Relaxed point defects in MgSc8S14Se2H6 (C2)

Each is one defect in a periodic cell, named by the atoms that it adds and removes. Nearby atoms may have rearranged, and its site needn't be the most stable one. Unless it was free, the lattice is the bulk crystal's, which may come from another functional.

S in place of one H atom (H11Mg2S29Sc16Se4, charge +2, atomic moments summing to 0.7 μB), loosely relaxed in r2SCAN:
62
Lattice="0 10.5951 0 10.9872 0 -0.029 -0.1439 0 -10.9883" pbc="T T T"
S 4.077 1.303 -9.921
S 6.425 9.573 -9.926
S 9.669 6.641 -9.809
Sc 9.522 4.032 -9.715
Se 1.307 9.333 -9.652
Sc 3.947 9.31 -9.697
S 1.072 4.077 -9.635
Sc 6.746 1.481 -9.487
S 9.305 1.479 -9.496
H 3.097 2.117 -9.476
Se 6.798 4.118 -9.477
S 3.887 6.786 -9.515
Sc 1.301 6.6 -9.404
H 8.979 7.503 -9.044
H 1.513 2.413 -7.609
H 7.369 7.636 -7.245
S 3.847 9.384 -7.111
S 6.802 1.496 -6.984
S 9.263 3.997 -7.038
Sc 3.941 6.747 -6.966
Sc 1.139 9.404 -6.97
Sc 9.32 1.349 -6.922
S 1.461 6.898 -6.929
S 1.02 1.471 -6.78
Sc 6.624 4.02 -6.757
S 9.625 9.462 -6.767
H 4.73 10.316 -6.695
S 4.115 4.319 -6.632
S 6.581 6.721 -6.648
H 10.033 4.76 -6.242
H 6.37 10.148 -4.728
H 0.721 4.913 -4.587
S 1.263 9.613 -4.45
S 9.783 1.365 -4.301
Sc 1.454 1.501 -4.154
Sc 4.18 4.057 -4.151
S 6.681 4.206 -4.215
Sc 9.754 9.278 -4.247
S 3.975 1.562 -4.073
Sc 7.088 6.643 -4.066
S 4.374 6.956 -4.083
S 9.561 6.763 -4.04
S 7.13 9.31 -3.986
S 1.523 4.108 -3.861
H 9.111 2.177 -3.468
S 3.35 8.344 -3.009
H 7.232 2.295 -2.086
H 2.014 7.247 -1.87
S 1.516 1.452 -1.557
Sc 4.066 1.524 -1.596
Sc 9.583 6.61 -1.523
S 7.028 6.841 -1.502
S 4.431 9.318 -1.526
Se 9.686 9.329 -1.528
Se 4.001 4.13 -1.442
Sc 7.086 9.393 -1.361
S 6.701 1.399 -1.231
Sc 1.246 3.985 -1.17
S 9.723 4.102 -1.239
S 1.174 6.544 -1.06
Mg 10.973 0.329 -0.03
Mg 5.559 5.555 -0.017

S in place of one H atom (H11Mg2S29Sc16Se4, charge -2, atomic moments summing to 0.6 μB), loosely relaxed in r2SCAN:
62
Lattice="0 10.5951 0 10.9872 0 -0.029 -0.1439 0 -10.9883" pbc="T T T"
Mg 5.337 5.625 -10.931
S 4.185 1.403 -9.784
Sc 9.585 4.106 -9.752
S 9.724 6.718 -9.789
Sc 4.123 9.374 -9.7
S 6.651 9.497 -9.681
S 1.127 4.163 -9.646
Sc 1.411 6.695 -9.569
Se 1.372 9.425 -9.591
Sc 6.831 1.427 -9.487
S 9.402 1.541 -9.524
Se 6.848 4.123 -9.515
S 3.967 6.86 -9.296
H 3.536 2.25 -8.968
H 9.013 7.532 -8.99
H 1.461 2.364 -7.643
H 7.292 7.534 -7.314
S 9.309 4.028 -7.079
S 6.878 1.523 -6.995
S 1.309 6.832 -7.009
S 3.785 9.386 -7.049
Sc 9.387 1.339 -6.936
Sc 1.067 9.319 -6.945
Sc 6.633 4.038 -6.803
S 9.524 9.45 -6.823
S 1.05 1.445 -6.75
S 4.125 4.234 -6.652
S 6.533 6.706 -6.576
Sc 3.787 6.76 -6.449
H 10.094 4.815 -6.321
H 4.21 10.327 -6.179
H 0.785 5.005 -4.56
H 6.093 9.991 -4.576
S 1.063 9.713 -4.413
S 9.635 1.46 -4.327
S 6.858 4.015 -4.266
Sc 9.564 9.368 -4.266
Sc 4.317 3.975 -4.151
S 2.949 8.16 -4.173
Sc 1.323 1.577 -4.076
S 3.873 1.462 -4.005
H 8.668 2.361 -3.974
S 4.532 6.457 -3.954
Sc 7.033 6.522 -3.974
S 9.545 6.839 -4.019
S 1.583 4.157 -3.879
S 6.961 9.236 -3.88
H 2.135 7.414 -3.398
H 7.464 2.233 -1.858
Sc 3.996 1.41 -1.512
S 1.434 1.589 -1.503
Sc 9.751 6.735 -1.495
Se 9.53 9.446 -1.523
Se 4.065 4.056 -1.385
S 7.092 6.798 -1.39
S 9.767 4.199 -1.251
S 6.675 1.383 -1.192
Sc 1.316 4.215 -1.179
S 1.29 6.708 -1.156
Sc 6.84 9.339 -1.199
S 4.325 9.513 -1.186
Mg 0.012 0.283 -0.031

Se in place of one Mg atom (H12MgS28Sc16Se5, charge +2), loosely relaxed in r2SCAN:
62
Lattice="0 10.5951 0 10.9872 0 -0.029 -0.1439 0 -10.9883" pbc="T T T"
Se 10.79 0.172 -10.962
Mg 5.356 5.565 -11.001
S 4.112 1.42 -9.851
Sc 9.555 4.044 -9.793
S 9.667 6.636 -9.839
Sc 4.114 9.412 -9.774
S 1.095 4.103 -9.73
S 6.58 9.488 -9.726
Se 6.85 4.09 -9.552
Se 1.196 9.373 -9.562
Sc 6.708 1.421 -9.465
S 9.314 1.427 -9.475
Sc 1.313 6.561 -9.484
S 3.856 6.873 -9.54
H 8.908 7.439 -9.081
H 3.506 2.302 -9.036
H 1.801 2.265 -7.456
H 7.304 7.632 -7.435
S 9.345 3.992 -7.131
S 3.753 9.376 -7.142
S 6.891 1.543 -6.978
Sc 3.918 6.693 -6.953
S 1.404 6.863 -7.014
Sc 9.369 1.365 -6.862
Sc 6.666 4.069 -6.822
S 4.151 4.232 -6.764
S 1.066 1.405 -6.726
S 6.593 6.745 -6.719
Sc 1.147 9.344 -6.712
S 9.621 9.476 -6.739
H 10.259 4.754 -6.503
H 4.468 10.321 -6.487
H 0.672 4.843 -4.605
H 6.333 10.319 -4.495
S 9.784 1.422 -4.277
S 6.731 4.233 -4.293
S 4.278 6.752 -4.329
Sc 9.695 9.369 -4.262
Sc 4.212 4.076 -4.23
S 1.211 9.519 -4.24
Sc 1.506 1.421 -4.125
S 3.998 1.555 -4.09
Sc 6.942 6.694 -4.084
S 9.454 6.889 -3.98
S 1.534 4.056 -3.933
S 7.078 9.377 -3.869
H 8.987 2.317 -3.667
H 3.556 7.614 -3.594
H 7.459 2.259 -1.913
H 1.904 7.506 -1.906
S 1.567 1.538 -1.583
Sc 4.106 1.473 -1.593
Se 4.024 4.141 -1.503
Sc 9.518 6.564 -1.517
S 6.973 6.861 -1.494
Se 9.558 9.368 -1.367
Sc 1.324 4.06 -1.275
S 9.758 4.103 -1.311
S 4.236 9.53 -1.279
S 6.719 1.409 -1.178
S 1.165 6.666 -1.16
Sc 6.704 9.394 -1.245

Se in place of one Mg atom (H12MgS28Sc16Se5, charge -2), loosely relaxed in r2SCAN:
62
Lattice="0 10.5951 0 10.9872 0 -0.029 -0.1439 0 -10.9883" pbc="T T T"
Se 0.156 9.566 -10.677
S 9.504 6.732 -9.915
S 4.428 1.497 -9.813
Sc 9.545 4.147 -9.8
S 1.01 4.618 -9.836
Sc 1.106 7.315 -9.755
S 6.84 9.479 -9.754
H 8.562 7.675 -9.675
Sc 4.346 9.445 -9.692
Se 6.821 4.162 -9.593
S 3.811 6.95 -9.642
Sc 7.038 1.446 -9.519
S 9.51 1.686 -9.395
Se 1.852 10.003 -9.066
H 3.782 2.209 -8.875
H 7.274 7.459 -7.542
H 2.029 2.218 -7.102
S 9.273 4.144 -7.059
Sc 3.72 6.663 -7.116
S 1.279 6.934 -7.135
S 6.909 1.519 -6.998
S 3.951 9.328 -6.968
Sc 9.419 1.505 -6.918
Sc 6.601 4.012 -6.897
S 4.057 4.168 -6.821
S 6.469 6.685 -6.789
S 9.714 9.607 -6.713
Sc 1.226 9.372 -6.594
S 1.107 1.487 -6.448
H 9.715 5.051 -6.169
H 4.897 9.482 -6.035
H 0.677 4.628 -4.804
H 6.241 10.196 -4.701
S 4.173 6.667 -4.451
S 6.636 4.184 -4.36
Sc 4.131 3.988 -4.278
S 9.751 1.376 -4.24
Sc 6.859 6.643 -4.156
S 9.356 6.752 -4.162
Sc 9.665 9.281 -4.22
S 1.225 9.401 -4.087
S 3.965 1.495 -4.005
S 6.977 9.321 -3.989
Sc 1.448 1.326 -3.862
S 1.478 3.994 -3.932
H 3.439 7.483 -3.674
H 9.272 2.219 -3.307
H 1.368 7.6 -2.351
H 7.646 2.258 -1.787
Se 3.974 4.198 -1.561
Sc 9.444 6.608 -1.62
S 6.855 6.815 -1.591
Se 9.425 9.3 -1.609
Sc 4.018 1.531 -1.49
S 1.534 1.6 -1.398
S 9.658 4.1 -1.356
S 1.108 6.698 -1.378
Sc 1.231 4.085 -1.268
Sc 6.821 9.395 -1.303
S 6.75 1.431 -1.221
S 4.324 9.603 -1.185
Mg 5.421 5.58 -0.035

Se in place of one Sc atom (H12Mg2S28Sc15Se5, charge +1), loosely relaxed in r2SCAN:
62
Lattice="0 10.5951 0 10.9872 0 -0.029 -0.1439 0 -10.9883" pbc="T T T"
Se 9.557 4.142 -9.856
S 9.687 6.706 -9.892
S 4.18 1.432 -9.814
Sc 4.091 9.409 -9.751
S 6.621 9.514 -9.751
S 1.028 4.208 -9.715
S 9.414 1.668 -9.576
Se 6.859 4.12 -9.564
Sc 6.805 1.419 -9.491
Sc 1.365 6.775 -9.453
S 3.903 6.836 -9.508
Se 1.349 9.433 -9.538
H 3.5 2.244 -8.989
H 8.777 7.145 -9.02
H 1.786 2.33 -7.403
H 7.301 7.646 -7.367
S 9.316 4.026 -7.077
S 3.833 9.341 -7.077
S 6.907 1.523 -6.994
S 1.402 6.834 -6.975
Sc 9.404 1.392 -6.94
Sc 3.906 6.684 -6.92
Sc 6.676 4.028 -6.803
Sc 1.17 9.349 -6.811
S 9.633 9.511 -6.802
S 1.089 1.426 -6.693
S 4.152 4.209 -6.742
S 6.586 6.712 -6.716
H 10.08 4.889 -6.379
H 4.579 10.178 -6.336
H 6.231 10.142 -4.692
H 0.739 4.884 -4.647
S 9.74 1.405 -4.334
S 6.7 4.192 -4.272
S 4.257 6.705 -4.303
Sc 9.666 9.334 -4.271
S 1.191 9.511 -4.282
Sc 4.183 4.028 -4.209
Sc 1.447 1.383 -4.075
Sc 6.926 6.667 -4.096
S 9.444 6.8 -4.056
S 3.943 1.526 -4.037
S 7.007 9.327 -3.955
S 1.496 4.046 -3.911
H 8.904 2.237 -3.691
H 3.564 7.606 -3.583
H 7.393 2.3 -1.917
H 1.848 7.568 -1.924
Sc 9.49 6.798 -1.586
Sc 4.028 1.433 -1.537
S 1.457 1.563 -1.501
Se 4.003 4.132 -1.469
S 6.951 6.856 -1.521
Se 9.503 9.439 -1.522
Sc 1.336 4.095 -1.251
Sc 6.775 9.415 -1.277
S 4.256 9.524 -1.269
S 6.665 1.432 -1.197
S 9.695 4.175 -1.184
S 1.141 6.713 -1.158
Mg 0.013 0.274 -0.025
Mg 5.507 5.581 -0.036

Se in place of one Sc atom (H12Mg2S28Sc15Se5, charge -1), loosely relaxed in r2SCAN:
62
Lattice="0 10.5951 0 10.9872 0 -0.029 -0.1439 0 -10.9883" pbc="T T T"
Mg 10.814 0.249 -10.984
Mg 5.304 5.543 -10.972
S 4.111 1.487 -9.777
S 9.66 6.699 -9.766
Sc 4.012 9.456 -9.774
Sc 9.553 4.082 -9.745
S 1.099 4.208 -9.728
S 6.493 9.691 -9.736
S 3.811 6.886 -9.581
S 9.377 1.541 -9.48
Se 6.847 4.163 -9.518
Sc 1.293 6.746 -9.461
Se 1.3 9.438 -9.459
Sc 6.787 1.544 -9.382
H 3.188 2.364 -9.319
H 8.863 7.377 -8.913
H 6.497 7.02 -8.704
S 6.584 6.944 -7.359
H 2.026 2.135 -7.239
S 9.43 4.111 -7.05
S 3.771 9.367 -7.06
Sc 3.973 6.731 -7.002
S 1.403 6.794 -6.981
Sc 9.408 1.441 -6.91
S 6.971 1.754 -6.908
Sc 6.772 4.406 -6.758
S 4.235 4.253 -6.695
H 10.392 4.973 -6.655
Sc 1.116 9.289 -6.722
S 9.602 9.557 -6.697
S 1.114 1.37 -6.615
H 4.642 9.994 -6.246
H 0.746 4.702 -4.708
H 6.643 0.028 -4.408
Se 7.146 6.18 -4.369
S 4.211 6.591 -4.445
S 9.782 1.375 -4.266
Sc 4.175 4.021 -4.2
S 6.853 4.002 -4.191
Sc 9.522 9.302 -4.182
S 1.112 9.387 -4.194
Sc 1.462 1.254 -3.998
S 3.972 1.515 -4
S 9.382 6.657 -4.044
S 6.911 9.377 -3.956
S 1.519 3.938 -3.919
H 4.226 7.573 -3.516
H 9.208 2.276 -3.441
H 7.261 2.388 -1.933
H 1.814 7.563 -1.932
Sc 4.051 1.434 -1.482
Se 3.987 4.147 -1.499
Se 9.49 9.406 -1.473
S 1.456 1.534 -1.439
Sc 9.37 6.716 -1.426
S 9.72 4.193 -1.264
Sc 6.759 9.412 -1.285
S 4.198 9.531 -1.281
Sc 1.258 4.1 -1.24
S 1.083 6.711 -1.187
S 6.952 6.957 -1.152
S 6.683 1.471 -1.133

Se in place of one Sc atom (H12Mg2S28Sc15Se5, charge -3), loosely relaxed in r2SCAN:
62
Lattice="0 10.5951 0 10.9872 0 -0.029 -0.1439 0 -10.9883" pbc="T T T"
Mg 5.422 5.621 -10.981
Mg -0.105 0.259 -10.942
S 4.218 1.475 -9.82
S 9.76 6.765 -9.781
Sc 4.142 9.443 -9.772
S 6.628 9.632 -9.812
Sc 9.631 4.163 -9.715
S 1.173 4.228 -9.642
Sc 6.876 1.516 -9.501
S 9.459 1.598 -9.508
Se 6.907 4.16 -9.527
S 3.929 6.888 -9.507
Se 1.416 9.478 -9.475
Sc 1.404 6.77 -9.425
H 3.437 2.321 -9.126
H 9.078 7.51 -8.89
H 6.559 7.137 -8.466
H 1.874 2.373 -7.293
S 6.597 6.848 -7.157
S 6.946 1.582 -7.055
S 3.881 9.377 -7.077
S 9.337 4.081 -7.017
S 1.432 6.88 -6.975
Sc 9.407 1.398 -6.932
S 4.103 4.187 -6.768
Sc 4.007 6.681 -6.838
S 9.704 9.535 -6.761
Sc 6.633 4.235 -6.747
Sc 1.222 9.382 -6.742
S 1.108 1.478 -6.645
H 10.164 4.862 -6.293
H 4.717 10.033 -6.259
Se 6.594 5.553 -4.364
H 6.861 0.07 -4.303
S 9.729 1.391 -4.304
S 6.618 3.369 -4.311
S 3.665 6.818 -4.266
H 2.341 6.942 -4.32
Sc 4.2 4.249 -4.21
H 0.554 5.029 -4.17
Sc 9.652 9.214 -4.197
S 1.211 9.601 -4.242
Sc 1.392 1.446 -3.992
S 3.838 1.621 -4.006
S 9.856 6.819 -3.969
S 7.004 9.356 -4.018
S 1.478 4.079 -3.844
H 8.964 2.309 -3.697
H 7.174 2.325 -2.124
H 2.127 7.479 -1.833
Sc 9.554 6.783 -1.568
Sc 4.066 1.44 -1.543
Se 9.556 9.474 -1.478
S 1.49 1.573 -1.401
Se 4.089 4.153 -1.446
Sc 6.82 9.356 -1.381
S 7.072 6.922 -1.301
S 4.256 9.533 -1.273
S 6.707 1.429 -1.23
Sc 1.378 4.13 -1.171
S 9.839 4.254 -1.213
S 1.259 6.745 -1.102

Se in place of one Sc atom (H12Mg2S28Sc15Se5, charge -5), loosely relaxed in r2SCAN:
62
Lattice="0 10.5951 0 10.9872 0 -0.029 -0.1439 0 -10.9883" pbc="T T T"
Mg 5.397 5.64 -10.905
Mg 0.142 0.79 -10.728
Se 0.644 6.07 -10.261
S 4.066 1.437 -9.849
S 1.073 2.975 -9.821
Sc 9.744 4.282 -9.759
Sc 3.934 9.406 -9.807
S 8.922 6.794 -9.652
H 2.9 2.225 -9.644
H 7.564 6.852 -9.62
S 6.513 9.61 -9.634
Se 1.322 9.49 -9.533
Sc 6.692 1.486 -9.37
S 9.191 1.566 -9.403
Se 6.832 4.119 -9.449
S 4.055 6.93 -9.415
H 1.277 2.188 -7.949
H 7.61 7.434 -7.253
S 3.809 9.425 -7.077
S 9.381 4.046 -7.04
Sc 9.366 1.353 -6.902
Sc 3.849 6.77 -6.94
Sc 1.116 9.279 -6.901
S 1.041 1.405 -6.804
S 6.848 1.578 -6.845
Sc 6.707 4.107 -6.741
S 1.475 6.854 -6.67
S 4.216 4.285 -6.636
S 6.667 6.77 -6.554
S 9.574 9.504 -6.582
H 4.5 10.267 -6.287
H 10.076 4.796 -6.165
H 1.299 4.971 -4.924
H 6.303 10.21 -4.464
S 9.862 1.482 -4.279
S 1.312 9.604 -4.333
Sc 1.598 1.437 -4.24
S 6.813 4.223 -4.195
S 4.4 6.775 -4.246
S 4.126 1.57 -4.059
Sc 4.292 4.096 -4.117
S 1.622 4.042 -3.987
Sc 9.822 9.393 -4.028
Sc 7.073 6.71 -3.909
S 9.491 6.928 -3.877
S 7.134 9.393 -3.791
H 9.371 2.399 -3.414
H 1.228 6.777 -3.407
H 3.668 7.445 -3.33
S 1.318 6.774 -2.056
S 1.55 1.611 -1.747
H 7.622 2.363 -1.607
Sc 4.069 1.452 -1.527
Se 4.078 4.173 -1.412
S 7.052 6.898 -1.397
S 9.708 4.152 -1.311
S 4.396 9.559 -1.332
Se 9.659 9.592 -1.317
Sc 1.295 4.297 -1.161
S 6.734 1.478 -1.104
Sc 9.869 6.781 -1.149
Sc 6.951 9.443 -1.105

Se in place of one Sc atom (H12Mg2S28Sc15Se5, charge -2, atomic moments summing to 0.6 μB), loosely relaxed in r2SCAN:
62
Lattice="0 10.5951 0 10.9872 0 -0.029 -0.1439 0 -10.9883" pbc="T T T"
Mg -0.109 0.257 -10.961
Mg 5.406 5.607 -10.967
S 4.24 1.443 -9.835
S 9.75 6.752 -9.823
Sc 4.159 9.422 -9.781
S 6.666 9.535 -9.811
Sc 9.635 4.146 -9.71
Se 6.895 4.122 -9.554
S 1.166 4.214 -9.642
Sc 6.883 1.434 -9.494
S 9.453 1.579 -9.496
Sc 1.405 6.76 -9.451
S 3.947 6.876 -9.489
Se 1.426 9.461 -9.522
H 3.533 2.256 -9.031
H 9.121 7.582 -8.968
H 6.642 7.109 -8.264
H 1.668 2.426 -7.472
S 3.868 9.403 -7.098
S 6.911 1.587 -7.016
S 9.316 4.08 -7.027
S 6.597 6.82 -6.95
S 1.408 6.898 -7.006
Sc 9.407 1.385 -6.909
Sc 6.623 4.174 -6.862
Sc 3.967 6.73 -6.836
Sc 1.192 9.404 -6.803
S 9.668 9.525 -6.781
S 1.087 1.5 -6.688
S 4.135 4.242 -6.695
H 10.069 4.907 -6.271
H 4.691 10.082 -6.279
H 2.252 6.93 -4.405
H 6.743 10.569 -4.353
S 9.736 1.395 -4.292
S 6.708 3.599 -4.31
S 3.577 6.852 -4.263
S 1.209 9.642 -4.303
H 0.567 5.064 -4.169
Sc 9.666 9.223 -4.22
Sc 4.18 4.298 -4.134
Sc 1.413 1.482 -4.034
S 3.873 1.674 -4.018
S 9.895 6.814 -4
S 7.014 9.297 -4.017
Se 6.53 5.738 -3.935
S 1.475 4.094 -3.842
H 8.977 2.336 -3.712
H 7.417 2.289 -1.963
H 2.158 7.368 -1.93
Sc 4.059 1.454 -1.564
Sc 9.637 6.756 -1.609
Se 9.557 9.44 -1.486
S 1.492 1.551 -1.439
Se 4.069 4.143 -1.403
S 7.062 6.841 -1.413
Sc 6.835 9.373 -1.397
S 4.299 9.548 -1.287
S 6.716 1.419 -1.218
Sc 1.357 4.097 -1.174
S 9.821 4.23 -1.217
S 1.292 6.715 -1.126

Se in place of one Sc atom (H12Mg2S28Sc15Se5, charge -4, atomic moments summing to 0.6 μB), loosely relaxed in r2SCAN:
62
Lattice="0 10.5951 0 10.9872 0 -0.029 -0.1439 0 -10.9883" pbc="T T T"
Mg 5.39 5.626 -10.93
Mg 0.062 0.655 -10.813
Se 0.825 5.868 -10.077
S 1.029 3.206 -9.852
S 4.113 1.413 -9.837
Sc 9.675 4.271 -9.768
Sc 3.936 9.358 -9.792
S 9.021 6.818 -9.67
H 7.677 6.934 -9.67
Se 1.299 9.433 -9.565
S 6.512 9.616 -9.649
Se 6.832 4.126 -9.463
Sc 6.742 1.49 -9.388
S 9.244 1.576 -9.437
H 3.15 2.278 -9.43
S 4.101 6.915 -9.401
H 1.461 2.225 -7.759
H 7.545 7.499 -7.255
S 9.39 4.052 -7.053
S 3.791 9.395 -7.08
Sc 9.378 1.365 -6.914
S 6.875 1.588 -6.873
Sc 3.844 6.742 -6.93
Sc 1.108 9.224 -6.91
S 1.06 1.371 -6.78
Sc 6.717 4.116 -6.749
S 4.218 4.259 -6.654
S 1.459 6.819 -6.654
S 6.646 6.773 -6.561
S 9.572 9.512 -6.615
H 4.446 10.252 -6.275
H 10.111 4.835 -6.23
H 1.274 4.981 -4.917
H 6.271 10.202 -4.481
S 9.849 1.481 -4.294
S 1.286 9.602 -4.346
Sc 1.576 1.433 -4.198
S 6.805 4.233 -4.205
S 4.382 6.766 -4.245
Sc 4.284 4.093 -4.133
Sc 9.792 9.394 -4.065
S 4.096 1.563 -4.047
S 1.612 4.047 -3.991
Sc 7.051 6.719 -3.922
S 9.479 6.926 -3.879
S 7.111 9.396 -3.807
H 9.319 2.417 -3.479
H 1.192 6.841 -3.298
H 3.628 7.419 -3.339
S 1.307 6.808 -1.953
S 1.525 1.613 -1.699
H 7.559 2.363 -1.694
Sc 4.061 1.449 -1.528
Se 4.066 4.16 -1.422
S 7.041 6.902 -1.404
S 9.7 4.218 -1.326
S 4.364 9.555 -1.313
Se 9.624 9.572 -1.348
Sc 1.288 4.288 -1.211
Sc 9.814 6.781 -1.205
S 6.72 1.48 -1.115
Sc 6.912 9.446 -1.125

Se in place of one H atom (H11Mg2S28Sc16Se5, charge +1), loosely relaxed in r2SCAN:
62
Lattice="0 10.5951 0 10.9872 0 -0.029 -0.1439 0 -10.9883" pbc="T T T"
Mg 10.829 0.272 -11.015
S 6.608 9.481 -9.865
S 4.203 1.362 -9.788
Sc 9.516 4.161 -9.765
S 9.596 6.779 -9.822
S 1.037 4.246 -9.699
Sc 3.969 9.353 -9.748
Sc 6.843 1.522 -9.539
S 9.394 1.58 -9.531
Se 6.791 4.144 -9.52
Sc 1.286 6.733 -9.477
S 3.87 6.823 -9.513
Se 1.321 9.432 -9.506
H 3.64 2.182 -8.879
Se 8.615 8.608 -8.814
H 7.359 7.347 -7.527
H 1.876 2.351 -7.324
S 9.276 4.078 -7.077
S 3.92 9.284 -7.085
S 6.936 1.464 -7.037
Sc 9.435 1.482 -6.969
S 1.405 6.842 -6.964
Sc 3.896 6.587 -6.939
Sc 6.596 3.981 -6.775
Sc 1.313 9.342 -6.78
S 1.131 1.433 -6.682
S 4.078 4.113 -6.719
S 6.542 6.594 -6.698
S 9.751 9.532 -6.735
H 4.634 10.185 -6.385
H 10.039 4.881 -6.313
H 0.739 4.844 -4.67
H 6.271 10.198 -4.694
S 9.739 1.381 -4.346
S 4.262 6.666 -4.32
S 1.213 9.502 -4.26
Sc 4.153 3.999 -4.176
S 6.678 4.124 -4.249
Sc 6.935 6.595 -4.107
S 9.44 6.813 -4.054
S 7.027 9.289 -4.05
Sc 9.695 9.303 -4.149
Sc 1.437 1.391 -4.047
S 3.933 1.495 -4.005
S 1.487 4.038 -3.897
H 8.94 2.24 -3.691
H 3.545 7.56 -3.618
H 1.902 7.536 -1.953
H 7.372 2.329 -1.949
Sc 3.999 1.465 -1.508
S 1.434 1.555 -1.477
Se 3.961 4.126 -1.458
Sc 9.51 6.718 -1.544
S 6.929 6.855 -1.537
Se 9.482 9.424 -1.488
Sc 6.771 9.407 -1.441
S 9.696 4.225 -1.274
S 6.659 1.435 -1.24
Sc 1.241 4.108 -1.223
S 1.16 6.728 -1.173
S 4.268 9.537 -1.246
Mg 5.475 5.57 -0.046

Se in place of one H atom (H11Mg2S28Sc16Se5, charge +3), loosely relaxed in r2SCAN:
62
Lattice="0 10.5951 0 10.9872 0 -0.029 -0.1439 0 -10.9883" pbc="T T T"
Mg 10.806 0.371 -10.99
S 6.37 9.57 -9.983
S 4.054 1.341 -9.926
S 9.593 6.599 -9.774
Sc 3.891 9.333 -9.823
Sc 9.467 3.994 -9.68
Se 1.253 9.314 -9.653
S 1.012 4.051 -9.606
S 3.818 6.808 -9.597
Sc 6.726 1.458 -9.461
H 3.08 2.157 -9.457
Se 6.746 4.098 -9.475
S 9.285 1.44 -9.417
Sc 1.247 6.567 -9.371
H 8.827 7.423 -9.045
H 7.295 7.589 -7.44
H 1.85 2.402 -7.325
S 3.924 9.395 -7.226
Sc 3.947 6.739 -7.055
S 9.236 4.018 -7
Sc 1.307 9.415 -7.031
Sc 9.36 1.419 -6.852
S 6.837 1.479 -6.938
S 1.467 6.923 -6.913
Sc 6.582 4.017 -6.765
H 4.781 10.33 -6.758
S 1.09 1.471 -6.718
S 4.066 4.304 -6.683
S 6.584 6.711 -6.708
S 9.864 9.566 -6.545
H 9.996 4.864 -6.281
H 6.663 10.282 -4.879
H 0.557 4.781 -4.61
S 1.528 9.535 -4.359
S 4.295 7.055 -4.342
S 9.858 1.311 -4.202
Sc 4.132 4.171 -4.191
S 6.62 4.292 -4.234
Sc 1.512 1.61 -4.109
S 3.987 1.658 -4.081
Sc 7.063 6.711 -4.124
Sc 9.773 9.24 -4.068
S 9.545 6.752 -3.989
S 7.179 9.364 -4.037
S 1.468 4.177 -3.831
H 9.419 2.137 -3.232
Se 3.032 8.346 -3.074
H 7.33 2.365 -1.991
H 1.828 7.125 -1.83
Sc 4.082 1.651 -1.592
S 6.902 6.901 -1.567
S 4.342 9.533 -1.596
S 1.518 1.446 -1.544
Se 3.905 4.242 -1.48
Sc 9.431 6.55 -1.47
Se 9.635 9.301 -1.42
Sc 7.019 9.455 -1.415
S 6.71 1.46 -1.208
S 9.632 4.035 -1.217
Sc 1.164 3.959 -1.127
S 1.003 6.493 -0.979
Mg 5.524 5.555 -0.034

Se in place of one H atom (H11Mg2S28Sc16Se5, charge -1), loosely relaxed in r2SCAN:
62
Lattice="0 10.5951 0 10.9872 0 -0.029 -0.1439 0 -10.9883" pbc="T T T"
Mg 10.809 0.221 -11.008
Mg 5.295 5.55 -10.991
S 4.117 1.459 -9.96
Sc 6.786 1.478 -9.809
S 9.707 6.661 -9.761
S 6.601 9.586 -9.781
Sc 9.591 4.037 -9.709
S 1.124 4.181 -9.684
Se 6.875 4.183 -9.595
Sc 4.052 9.439 -9.648
S 9.331 1.48 -9.52
S 3.919 6.88 -9.498
Se 1.326 9.406 -9.534
Sc 1.36 6.718 -9.413
H 3.527 2.38 -9.176
H 8.981 7.512 -9.019
H 1.343 2.275 -7.579
S 6.578 1.836 -7.342
S 3.876 9.477 -7.074
S 9.255 3.867 -7.046
H 7.668 7.723 -7.046
Sc 9.071 1.119 -6.908
S 1.435 6.85 -6.933
Sc 3.924 6.978 -6.908
Sc 6.628 4.297 -6.844
S 9.643 9.287 -6.761
Sc 1.242 9.359 -6.818
S 0.818 1.388 -6.716
S 4.157 4.455 -6.72
S 6.677 6.88 -6.657
H 10.118 4.537 -6.264
H 5.587 10.083 -6.27
Se 6.683 0.312 -5.532
H 0.532 5 -4.353
S 9.641 1.302 -4.314
S 6.675 4.12 -4.319
S 4.285 6.77 -4.259
S 1.164 9.555 -4.276
Sc 4.14 4.123 -4.219
Sc 9.639 9.172 -4.191
Sc 1.307 1.431 -4.095
S 3.771 1.64 -4.1
Sc 6.982 6.608 -4.026
S 9.514 6.66 -3.975
S 1.43 4.089 -3.912
S 7.031 9.136 -3.875
H 8.754 2.115 -3.72
H 3.882 7.695 -3.368
H 7.317 2.302 -2.12
H 1.902 7.513 -1.912
Sc 3.944 1.407 -1.621
S 1.382 1.521 -1.51
Se 3.989 4.117 -1.494
Sc 9.532 6.667 -1.467
S 6.961 6.771 -1.453
Se 9.51 9.342 -1.461
S 6.612 1.387 -1.431
Sc 6.77 9.321 -1.321
S 4.239 9.518 -1.259
Sc 1.285 4.064 -1.224
S 9.754 4.156 -1.225
S 1.192 6.683 -1.125
